Relaxed structures from a DFT study of these cases:
- an O vacancy near the interface of amorphous Al2O3 on amorphous InGaZnO4
- an O vacancy with added H and F near the interface of amorphous Al2O3 on amorphous InGaZnO4

They can include metastable forms and reference structures, such as a clean host or a free molecule. Learned potentials proposed many of the starting structures, and made any amorphous part.

A periodic cell (Al52FGa20HIn20O157Zn20, charge +2), relaxed in r2SCAN:
271
Lattice="11 0 0 0 11 0 0 0 25.6374" pbc="T T T"
O 7.57 9.483 0.231
Ga 8.302 3.759 0.313
O 0.277 9.919 0.251
In 2.581 3.954 0.503
Zn 6.964 0.26 0.703
Zn 3.552 0.543 0.691
O 5.691 7.189 0.653
In 9.408 9.094 1.046
Ga 5.695 5.306 1.067
O 8.967 5.339 1.093
In 3.574 7.516 1.095
O 5.856 3.243 1.173
In 10.947 6.15 1.174
O 1.393 7.725 1.156
O 3.843 5.383 1.352
O 9.095 2.673 1.61
Zn 10.999 2.908 1.645
O 3.324 9.841 1.641
O 0.419 0.981 1.749
O 3.095 2.204 1.662
Zn 1.448 9.647 1.855
O 0.928 4.493 2.198
O 5.814 0.299 2.376
O 8.764 10.632 2.438
O 9.627 7.564 2.544
Ga 5.762 2.136 2.565
O 6.387 5.584 2.86
Zn 8.434 5.839 2.933
Ga 10.338 0.329 3.062
O 4.271 7.724 3.109
Ga 2.828 2.039 3.453
Zn 8.829 2.919 3.492
O 0.367 9.755 3.508
In 4.24 9.908 3.528
O 7.132 2.137 3.818
O 1.011 6.738 3.75
O 4.577 2.722 3.891
Zn 4.948 4.731 3.928
Ga 1.32 4.899 3.987
Ga 10.698 8.012 3.989
In 7.336 10.943 4.096
O 2.906 0.41 4.266
O 9.351 4.581 4.258
Zn 2.832 7.154 4.27
In 6.008 7.347 4.278
O 1.629 3.039 4.373
O 10.088 1.498 4.465
O 5.989 9.416 4.512
O 3.188 5.23 4.59
O 7.91 6.936 4.975
Zn 1.552 10.212 5.043
O 2.911 8.856 5.154
O 8.726 10.068 5.434
Ga 5.745 2.478 5.461
O 6.153 4.298 5.507
Zn 0.123 2.972 5.64
O 10.63 8.168 5.803
O 6.617 0.953 5.937
O 0.838 4.923 5.939
In 8.244 5.037 5.93
O 5.075 6.872 6.147
In 9.739 0.559 6.405
In 2.798 4.088 6.394
In 8.609 8.26 6.546
O 4.183 2.389 6.588
Zn 0.244 6.553 6.734
O 0.766 10.765 6.743
In 3.845 8.3 6.936
Zn 2.792 0.96 7.002
O 9.758 2.627 7.032
O 1.526 2.52 7.153
Zn 5.637 5.407 7.339
O 4.157 10.418 7.29
O 9.342 6.356 7.381
O 1.706 7.688 7.642
In 6.329 10.851 7.627
O 7.408 4.445 7.766
O 7.059 8.877 7.84
Ga 0.788 9.303 7.886
O 8.42 0.451 8.084
O 4.003 4.546 8.075
In 8.083 2.58 8.44
Ga 4.417 2.724 8.535
O 6.085 1.88 8.646
In 0.251 3.055 8.733
O 10.121 9.099 8.727
Zn 8.454 5.594 9
O 4.176 8.346 9.045
O 3.315 1.198 9.085
Ga 3.846 10.254 9.182
O 5.976 6.127 9.273
O 1.94 9.808 9.327
O 9.432 3.877 9.572
Zn 2.24 7.624 9.598
In 6.289 8.172 9.65
O 10.883 1.235 9.731
O 5.635 10.406 9.883
In 9.345 10.884 9.86
O 1.67 3.887 10.003
Zn 1.622 0.575 10.054
Ga 9.985 7.941 10.23
Ga 4.694 5.277 10.272
O 8.32 7.1 10.289
O 4.56 3.409 10.377
O 0.487 6.96 10.448
Zn 6.142 1.317 10.535
O 8.106 1.484 10.605
O 3.21 6.387 10.737
Ga 2.899 3.007 11.154
O 9.749 9.452 11.41
In 9.249 2.951 11.52
In 1.189 5.303 11.584
O 2.262 1.368 11.676
O 3.349 9.283 11.821
Ga 4.224 7.495 11.94
O 5.426 5.881 12.015
Zn 7.48 6.247 11.984
O 5.892 8.475 11.978
O 5.243 1.189 12.214
Zn 4.998 10.297 12.157
O 10.98 3.592 12.281
O 8.1 4.478 12.391
H 9.998 0.182 12.472
O 2.797 4.191 12.537
O 10.22 1.049 12.841
Ga 1.141 1.25 13.084
Ga 9.781 8.807 13.175
O 8.264 7.697 13.261
Ga 2.297 9.065 13.337
Zn 4.17 5.107 13.411
O 0.562 8.229 13.44
O 3.315 7.249 13.506
O 0.566 5.583 13.619
Ga 6.022 1.76 13.709
Ga 6.67 8.478 13.785
O 7.798 2.146 13.888
F 5.84 3.702 13.862
O 1.572 10.707 13.935
Al 0.114 3.955 14.067
Al 7.888 3.993 14.06
O 6.299 10.253 14.093
O 1.022 2.47 14.366
O 9.517 9.919 14.61
Al 0.66 6.928 14.665
O 9.501 3.755 14.847
In 9.325 1.035 14.946
O 7.443 5.48 15.001
O 3.136 9.171 15.086
O 5.752 7.594 15.23
O 4.174 5.642 15.336
Al 3.678 7.471 15.343
O 5.357 1.438 15.412
O 10.206 7.204 15.599
O 2.01 6.72 15.727
Al 2.003 10.388 15.7
Al 6.203 10.896 15.746
O 3.099 3.376 15.848
Al 5.853 5.701 15.866
Al 8.631 6.455 16.029
Al 1.446 2.489 16.12
O 0.695 4.239 16.075
Al 2.465 5.011 16.12
Al 9.851 8.947 16.105
O 7.851 0.24 16.302
O 2.291 0.97 16.324
O 8.196 8.217 16.34
O 0.494 9.634 16.382
O 10.573 1.849 16.492
Al 4.605 2.729 16.458
Al 9.87 3.564 16.691
O 5.795 4.059 16.716
O 5.525 9.707 16.818
Al 6.543 8.206 16.96
O 8.109 2.749 17.235
O 8.935 5.105 17.158
O 3.973 7.611 17.303
O 6.683 6.372 17.355
Al 7.315 4.26 17.62
O 2.744 10.113 17.676
Al 7.907 1.119 17.844
O 2.545 5.179 17.881
Al 4.199 9.256 17.887
O 4.309 1.915 17.966
O 1.558 2.561 18.076
Al 0.998 9.555 18.104
Al 2.647 1.018 18.179
Al 2.751 6.841 18.376
O 10.331 3.487 18.512
O 1.387 7.915 18.567
O 10.193 9.069 18.55
O 6.479 0.497 18.665
Al 10.905 1.767 18.687
Al 1.18 4.281 18.686
O 6.772 8.472 18.727
O 0.902 0.188 18.835
O 9.348 0.787 18.789
O 0.131 5.717 18.887
Al 9.473 5.017 19.245
Al 7.224 6.754 19.163
O 7.488 4.705 19.321
O 8.96 6.801 19.327
Al 10.71 7.405 19.285
Al 5.12 1.474 19.514
O 4.565 9.301 19.653
Al 9.488 10.264 19.68
Al 6.39 9.929 19.829
O 3.349 0.835 19.908
O 3.471 6.716 19.983
O 5.96 6.352 20.344
O 1.888 4.228 20.377
O 0.468 1.9 20.464
O 6.005 2.77 20.469
O 8.003 10.157 20.534
Al 0.993 0.179 20.738
Al 6.159 4.591 20.804
Al 4.865 7.726 20.78
O 2.064 9.727 20.849
O 5.578 0.315 20.907
O 9.787 4.687 20.966
O 0.118 7.449 21.011
Al 3.762 10.414 20.99
Al 2.962 5.455 21.101
O 10.464 10.346 21.095
Al 1.307 2.981 21.511
O 6.228 8.742 21.469
O 4.394 4.546 21.648
Al 6.613 1.632 21.845
Al 0.072 5.766 21.847
Al 1.665 8.159 21.792
O 3.63 8.269 22.019
O 1.844 6.279 22.189
Al 7.601 9.599 22.168
O 8.274 2.329 22.268
O 7.197 4.845 22.305
Al 8.876 4.181 22.411
O 1.014 0.458 22.546
O 2.705 2.441 22.518
O 0.459 3.978 22.661
O 3.874 10.92 22.786
Al 4.154 3.352 22.935
Al 10.617 10.234 22.891
O 6.997 0.089 23.03
O 9.076 9.071 23.013
O 5.617 2.376 23.144
O 9.793 5.929 23.111
Al 2.479 0.844 23.328
O 0.776 8.85 23.289
O 5.031 6.445 23.574
Al 6.584 5.762 23.706
Al 4.151 7.915 23.651
Al 9.287 7.453 23.782
Al 5.357 10.833 23.771
Al 8.717 1.719 23.891
O 10.013 0.532 24.201
O 9.324 3.538 24.218
O 7.583 7.166 24.201
O 5.367 9.124 24.262
Al 0.107 3.946 24.352
O 4.07 3.48 24.699
O 2.837 8.051 24.788
O 2.152 0.531 24.987
Al 5.724 2.645 25.032
Al 1.052 8.396 25.029
O 6.699 4.613 25.094
O 7.511 1.955 25.197
O 1.004 5.162 25.232
O 10.276 7.663 25.245
Al 6.562 8.223 25.21
O 5.207 0.812 25.26
O 0.603 2.588 25.359
Al 0.449 0.753 25.514

A periodic cell (Al52FGa20HIn20O157Zn20, charge +2), relaxed in HSE06:
271
Lattice="11 0 0 0 11 0 0 0 25.6374" pbc="T T T"
O 7.57 9.47 0.222
O 0.256 9.912 0.234
Ga 8.307 3.762 0.297
In 2.593 3.958 0.489
O 5.684 7.201 0.631
Zn 6.933 0.239 0.668
Zn 3.542 0.551 0.672
Ga 5.689 5.319 1.049
In 9.4 9.081 1.034
O 8.985 5.333 1.074
In 10.954 6.141 1.148
In 3.574 7.524 1.067
O 1.392 7.718 1.129
O 5.843 3.241 1.159
O 3.838 5.399 1.312
O 3.065 2.213 1.647
O 9.089 2.688 1.605
Zn 10.997 2.901 1.61
O 3.317 9.845 1.626
O 0.399 0.968 1.726
Zn 1.44 9.65 1.826
O 0.914 4.489 2.192
O 5.812 0.303 2.348
Ga 5.776 2.131 2.546
O 9.63 7.557 2.52
O 8.772 10.598 2.451
O 6.371 5.598 2.843
Zn 8.429 5.828 2.905
Ga 10.337 0.319 3.05
O 4.267 7.729 3.078
Ga 2.831 2.036 3.44
Zn 8.826 2.9 3.491
O 0.369 9.746 3.488
In 4.234 9.909 3.498
O 1.015 6.73 3.729
O 7.13 2.112 3.806
O 4.582 2.708 3.866
Zn 4.953 4.716 3.922
Ga 1.327 4.893 3.971
Ga 10.706 8.001 3.956
In 7.335 10.935 4.08
O 2.904 0.399 4.232
Zn 2.834 7.145 4.231
O 9.296 4.578 4.257
In 5.989 7.356 4.258
O 1.641 3.035 4.371
O 10.094 1.481 4.46
O 5.983 9.418 4.454
O 3.188 5.22 4.576
O 7.871 6.944 4.972
Zn 1.552 10.199 5.021
O 2.909 8.842 5.13
Ga 5.732 2.463 5.443
O 6.144 4.278 5.498
O 8.693 10.082 5.458
Zn 0.122 2.973 5.642
O 10.597 8.152 5.762
O 6.612 0.95 5.923
O 0.836 4.923 5.91
In 8.206 5.055 5.914
O 5.071 6.876 6.127
In 9.735 0.551 6.405
In 2.786 4.072 6.367
In 8.593 8.255 6.514
O 4.176 2.375 6.565
Zn 0.228 6.553 6.71
O 0.753 10.746 6.719
In 3.819 8.283 6.902
Zn 2.787 0.971 6.986
O 9.765 2.598 7.04
O 1.518 2.534 7.157
O 4.182 10.406 7.236
Zn 5.611 5.395 7.33
O 9.319 6.364 7.357
O 1.685 7.692 7.635
In 6.348 10.851 7.6
O 7.41 4.441 7.751
O 7.07 8.887 7.835
Ga 0.779 9.306 7.888
O 3.985 4.517 8.03
O 8.42 0.455 8.095
In 8.086 2.581 8.424
Ga 4.416 2.719 8.517
O 6.089 1.873 8.646
In 0.249 3.031 8.746
O 10.133 9.108 8.751
O 3.321 1.186 9.048
Zn 8.467 5.59 8.987
O 4.172 8.336 8.987
Ga 3.839 10.245 9.091
O 5.954 6.114 9.273
O 1.958 9.815 9.29
O 9.423 3.855 9.566
Zn 2.236 7.629 9.608
In 6.261 8.145 9.594
O 10.915 1.2 9.697
O 5.594 10.376 9.872
In 9.361 10.893 9.865
O 1.635 3.888 10.022
Zn 1.652 0.563 10.069
Ga 9.976 7.945 10.244
Ga 4.701 5.279 10.315
O 8.31 7.094 10.292
O 4.537 3.414 10.359
Zn 6.17 1.325 10.536
O 0.475 6.956 10.467
O 8.13 1.486 10.611
O 3.224 6.391 10.735
Ga 2.88 3.029 11.153
O 9.735 9.456 11.415
In 9.221 2.978 11.536
In 1.173 5.304 11.608
O 2.272 1.382 11.684
O 3.232 9.219 11.781
Zn 4.83 10.289 11.899
O 5.427 5.889 12.037
Zn 7.496 6.263 12.045
Ga 4.192 7.466 11.991
O 5.802 8.529 12.061
O 5.289 1.101 12.212
O 10.95 3.607 12.289
O 8.073 4.467 12.423
H 10.033 0.177 12.476
O 2.812 4.22 12.523
O 10.256 1.038 12.846
Ga 1.158 1.247 13.103
Ga 9.756 8.82 13.188
O 8.203 7.769 13.266
Zn 4.262 4.979 13.437
Ga 2.271 9.044 13.361
O 3.26 7.269 13.531
O 0.528 8.229 13.458
O 0.537 5.578 13.63
Ga 6.147 1.362 13.755
Ga 6.621 8.58 13.811
O 7.823 2.071 13.881
F 5.91 3.676 13.937
O 1.591 10.705 13.949
Al 7.798 3.937 14.08
Al 0.07 3.952 14.08
O 6.417 10.377 14.247
O 1.009 2.48 14.369
O 9.518 9.933 14.623
Al 0.646 6.923 14.672
O 9.456 3.731 14.86
In 9.351 1.035 14.967
O 7.441 5.485 15.017
O 3.125 9.167 15.109
O 5.748 7.632 15.242
O 4.181 5.648 15.323
Al 3.658 7.465 15.349
O 5.415 1.432 15.482
O 10.189 7.213 15.597
O 1.994 6.707 15.736
Al 2.003 10.388 15.718
O 3.101 3.379 15.846
Al 5.852 5.709 15.869
Al 6.264 10.936 15.948
Al 8.62 6.461 16.034
Al 1.437 2.497 16.124
O 0.681 4.239 16.072
Al 2.454 5.007 16.119
Al 9.842 8.952 16.104
O 2.279 0.977 16.329
O 7.938 0.248 16.395
O 8.195 8.221 16.366
O 0.484 9.639 16.393
O 10.57 1.859 16.507
Al 4.618 2.74 16.452
Al 9.859 3.569 16.699
O 5.789 4.079 16.738
O 5.523 9.688 16.872
Al 6.54 8.192 16.978
O 8.943 5.123 17.172
O 8.111 2.784 17.267
O 3.955 7.6 17.306
O 6.683 6.37 17.364
Al 7.311 4.298 17.625
O 2.735 10.119 17.675
Al 7.947 1.168 17.902
O 2.531 5.178 17.878
Al 4.173 9.238 17.896
O 4.302 1.931 17.964
O 1.56 2.571 18.079
Al 0.989 9.564 18.111
Al 2.648 1.03 18.175
Al 2.732 6.836 18.376
O 10.345 3.505 18.517
O 6.481 0.518 18.639
O 1.385 7.927 18.577
O 10.197 9.083 18.571
Al 10.923 1.785 18.699
Al 1.173 4.287 18.69
O 6.764 8.457 18.746
O 0.903 0.196 18.842
O 9.368 0.828 18.849
O 0.138 5.731 18.905
Al 9.479 5.033 19.242
Al 7.228 6.75 19.182
O 7.484 4.729 19.329
O 8.964 6.81 19.335
Al 10.709 7.419 19.296
Al 5.118 1.483 19.503
O 4.558 9.305 19.652
Al 9.497 10.279 19.689
Al 6.384 9.926 19.825
O 3.358 0.838 19.897
O 3.474 6.715 19.973
O 1.894 4.235 20.375
O 5.961 6.358 20.362
O 0.488 1.907 20.469
O 6.003 2.779 20.463
O 8.001 10.16 20.518
Al 0.991 0.184 20.743
Al 6.155 4.597 20.81
Al 4.864 7.733 20.773
O 5.586 0.325 20.888
O 2.063 9.736 20.853
O 9.786 4.692 20.962
O 0.115 7.457 21.018
Al 3.759 10.42 20.976
Al 2.964 5.464 21.097
O 10.462 10.355 21.104
Al 1.317 2.992 21.509
O 6.221 8.761 21.46
O 4.39 4.55 21.652
Al 6.614 1.642 21.831
Al 0.072 5.769 21.836
Al 1.662 8.163 21.789
O 3.626 8.266 22.009
O 1.841 6.285 22.177
Al 7.601 9.61 22.152
O 8.27 2.339 22.258
O 7.194 4.846 22.309
Al 8.876 4.192 22.406
O 1.008 0.459 22.547
O 2.703 2.442 22.519
O 0.461 3.986 22.651
O 3.873 10.928 22.766
Al 4.155 3.347 22.927
Al 10.614 10.235 22.89
O 7 0.099 23.013
O 9.069 9.073 23
O 5.613 2.369 23.134
O 9.792 5.93 23.1
Al 2.475 0.841 23.318
O 0.77 8.851 23.283
O 5.041 6.465 23.573
Al 4.153 7.929 23.639
Al 6.584 5.768 23.703
Al 5.358 10.847 23.74
Al 9.289 7.456 23.765
Al 8.709 1.724 23.875
O 9.999 0.531 24.185
O 9.323 3.54 24.204
O 7.587 7.169 24.187
O 5.37 9.14 24.242
Al 0.107 3.933 24.337
O 4.075 3.479 24.687
O 2.838 8.062 24.774
O 2.141 0.522 24.972
Al 5.723 2.642 25.022
Al 1.046 8.397 25.016
O 6.701 4.627 25.098
O 5.201 0.812 25.237
O 7.508 1.962 25.181
O 1.01 5.131 25.23
O 10.275 7.659 25.23
Al 6.558 8.224 25.183
O 0.587 2.57 25.335
Al 0.436 0.744 25.493

A periodic cell (Al52FGa20HIn20O157Zn20, charge +2), relaxed in HSE06:
271
Lattice="11 0 0 0 11 0 0 0 25.6374" pbc="T T T"
O 7.563 9.469 0.222
O 0.247 9.911 0.228
Ga 8.294 3.76 0.295
In 2.581 3.959 0.487
O 5.668 7.199 0.615
Zn 6.921 0.238 0.666
Zn 3.53 0.555 0.667
Ga 5.677 5.319 1.045
In 9.395 9.082 1.033
O 8.972 5.335 1.064
In 10.945 6.14 1.14
In 3.561 7.525 1.065
O 1.383 7.719 1.121
O 5.839 3.241 1.161
O 3.828 5.4 1.304
O 3.06 2.216 1.644
O 9.08 2.69 1.602
Zn 10.989 2.9 1.611
O 3.314 9.844 1.615
O 0.389 0.966 1.722
Zn 1.438 9.655 1.818
O 0.909 4.491 2.187
O 5.812 0.304 2.348
O 9.64 7.552 2.51
O 8.773 10.593 2.454
Ga 5.779 2.131 2.551
O 6.365 5.6 2.834
Zn 8.424 5.828 2.9
Ga 10.339 0.312 3.055
O 4.263 7.732 3.074
Ga 2.833 2.036 3.438
Zn 8.83 2.896 3.492
O 0.381 9.747 3.488
In 4.233 9.909 3.49
O 1.034 6.732 3.728
O 7.132 2.108 3.812
O 4.585 2.702 3.871
Zn 4.961 4.711 3.923
Ga 10.72 7.999 3.942
Ga 1.338 4.895 3.966
In 7.335 10.936 4.086
O 2.901 0.395 4.219
O 9.301 4.578 4.246
Zn 2.848 7.147 4.255
In 5.984 7.359 4.253
O 1.643 3.039 4.364
O 10.101 1.482 4.46
O 5.982 9.42 4.451
O 3.199 5.218 4.576
O 7.872 6.942 4.947
Zn 1.56 10.198 5.034
O 2.924 8.849 5.141
O 8.704 10.089 5.449
Ga 5.737 2.463 5.454
O 6.152 4.279 5.493
Zn 0.138 2.973 5.64
O 10.6 8.152 5.743
O 6.615 0.948 5.939
O 0.85 4.927 5.913
In 8.213 5.059 5.901
O 5.069 6.888 6.127
In 9.745 0.552 6.406
In 2.8 4.079 6.373
In 8.598 8.253 6.486
O 4.191 2.388 6.584
Zn 0.242 6.568 6.698
O 0.761 10.75 6.734
In 3.849 8.317 6.917
Zn 2.816 0.976 7.022
O 9.781 2.602 7.038
O 1.536 2.531 7.158
Zn 5.623 5.418 7.335
O 9.332 6.369 7.338
O 4.173 10.423 7.271
O 1.695 7.716 7.637
In 6.364 10.85 7.624
O 7.418 4.458 7.738
O 7.086 8.872 7.809
Ga 0.81 9.336 7.926
O 3.997 4.54 8.033
O 8.438 0.468 8.099
In 8.088 2.594 8.411
Ga 4.437 2.744 8.54
O 6.108 1.91 8.668
In 0.255 3.032 8.735
O 10.158 9.132 8.774
Zn 8.477 5.608 8.964
O 4.194 8.355 9.012
O 3.35 1.202 9.087
Ga 3.885 10.261 9.154
O 5.976 6.137 9.276
O 1.987 9.821 9.339
O 9.425 3.861 9.555
Zn 2.251 7.614 9.578
In 6.295 8.179 9.606
O 10.933 1.217 9.722
O 5.69 10.393 9.8
In 9.38 10.906 9.87
O 1.626 3.912 10.011
Zn 1.676 0.58 10.087
Ga 4.713 5.31 10.314
O 8.337 7.102 10.278
Ga 9.991 7.963 10.252
O 4.523 3.456 10.369
Zn 6.193 1.245 10.531
O 0.489 6.975 10.47
O 8.149 1.472 10.636
O 3.24 6.434 10.742
Ga 2.872 3.057 11.151
O 9.747 9.465 11.435
In 9.231 2.988 11.511
In 1.149 5.319 11.595
O 2.261 1.418 11.702
O 3.36 9.315 11.886
O 5.433 5.907 12.031
Zn 7.488 6.265 11.975
Ga 4.23 7.534 11.951
O 5.895 8.492 11.986
O 5.301 1.185 12.22
O 10.945 3.622 12.29
Zn 4.991 10.307 12.327
O 8.091 4.489 12.404
H 10.008 0.205 12.502
O 2.772 4.249 12.52
O 10.234 1.058 12.889
Ga 1.152 1.26 13.116
Ga 9.774 8.822 13.197
O 8.263 7.707 13.27
Zn 4.135 5.163 13.415
Ga 2.283 9.062 13.37
O 3.333 7.254 13.522
O 0.551 8.237 13.478
O 0.55 5.598 13.634
Ga 6.014 1.827 13.718
Ga 6.665 8.457 13.796
O 7.792 2.179 13.924
F 5.815 3.732 13.865
O 1.581 10.716 13.958
Al 0.108 3.969 14.072
Al 7.91 4.016 14.076
O 6.258 10.224 14.11
O 1.044 2.507 14.369
O 9.505 9.924 14.638
Al 0.639 6.929 14.694
O 9.509 3.786 14.862
In 9.303 1.036 14.959
O 7.44 5.483 15.023
O 3.119 9.165 15.108
O 5.75 7.587 15.244
O 5.338 1.447 15.403
O 4.165 5.645 15.36
Al 3.666 7.467 15.363
O 10.188 7.204 15.63
O 2 6.715 15.737
Al 1.995 10.388 15.723
Al 6.177 10.903 15.747
O 3.093 3.381 15.869
Al 5.845 5.697 15.877
Al 1.437 2.499 16.129
O 0.693 4.244 16.105
Al 2.458 5.012 16.14
Al 8.608 6.461 16.067
Al 9.843 8.944 16.125
O 7.819 0.26 16.295
O 2.276 0.976 16.333
O 8.184 8.225 16.359
O 0.486 9.631 16.392
O 10.56 1.857 16.474
Al 4.595 2.731 16.47
Al 9.87 3.568 16.697
O 5.789 4.057 16.727
O 5.512 9.71 16.822
Al 6.527 8.206 16.963
O 8.104 2.753 17.244
O 8.929 5.102 17.178
O 3.962 7.613 17.312
O 6.689 6.37 17.356
Al 7.31 4.259 17.625
O 2.731 10.114 17.674
Al 7.894 1.122 17.844
O 2.534 5.185 17.897
Al 4.188 9.259 17.888
O 4.298 1.909 17.97
O 1.545 2.56 18.082
Al 0.988 9.553 18.111
Al 2.635 1.02 18.183
Al 2.74 6.845 18.384
O 10.326 3.486 18.515
O 10.183 9.066 18.543
O 1.376 7.915 18.575
O 6.47 0.499 18.667
Al 10.897 1.769 18.691
Al 1.161 4.283 18.682
O 6.742 8.462 18.729
O 0.888 0.187 18.835
O 9.342 0.783 18.773
O 0.115 5.718 18.887
Al 9.46 5.021 19.238
Al 7.211 6.749 19.165
O 7.471 4.709 19.323
O 8.946 6.803 19.319
Al 10.696 7.404 19.283
Al 5.108 1.466 19.516
O 4.55 9.305 19.649
Al 9.48 10.265 19.668
Al 6.374 9.928 19.827
O 3.341 0.826 19.904
O 3.467 6.716 19.984
O 5.951 6.351 20.348
O 1.874 4.232 20.373
O 0.461 1.898 20.461
O 5.987 2.771 20.464
O 7.994 10.15 20.515
Al 0.977 0.177 20.734
Al 6.143 4.59 20.805
Al 4.859 7.728 20.776
O 2.042 9.725 20.838
O 5.57 0.316 20.905
O 9.771 4.689 20.957
O 0.101 7.447 21.005
Al 3.741 10.399 20.985
Al 2.95 5.456 21.096
O 10.447 10.35 21.085
Al 1.295 2.985 21.501
O 6.218 8.752 21.455
O 4.376 4.541 21.646
Al 6.604 1.639 21.832
Al 0.059 5.764 21.833
Al 1.646 8.159 21.781
O 3.619 8.29 22.001
O 1.83 6.285 22.173
Al 7.591 9.607 22.151
O 8.258 2.338 22.254
O 7.18 4.844 22.304
Al 8.862 4.191 22.404
O 0.995 0.453 22.535
O 2.684 2.44 22.513
O 0.446 3.983 22.645
O 3.854 10.926 22.77
Al 4.14 3.339 22.923
Al 10.599 10.231 22.879
O 6.996 0.097 23.013
O 9.06 9.07 22.994
O 5.598 2.361 23.133
O 9.778 5.929 23.094
Al 2.457 0.84 23.315
O 0.756 8.848 23.273
O 5.029 6.475 23.54
Al 4.144 7.94 23.632
Al 6.567 5.77 23.696
Al 5.347 10.855 23.737
Al 9.277 7.454 23.763
Al 8.696 1.721 23.871
O 9.989 0.53 24.176
O 9.309 3.539 24.199
O 7.574 7.169 24.182
O 5.364 9.146 24.235
Al 0.094 3.931 24.334
O 4.061 3.477 24.683
O 2.828 8.064 24.765
O 2.127 0.525 24.969
Al 5.712 2.646 25.022
Al 1.036 8.397 25.009
O 6.681 4.625 25.088
O 5.191 0.815 25.237
O 7.497 1.963 25.178
O 0.999 5.13 25.222
O 10.265 7.659 25.224
Al 6.549 8.228 25.179
O 0.571 2.569 25.332
Al 0.421 0.744 25.491
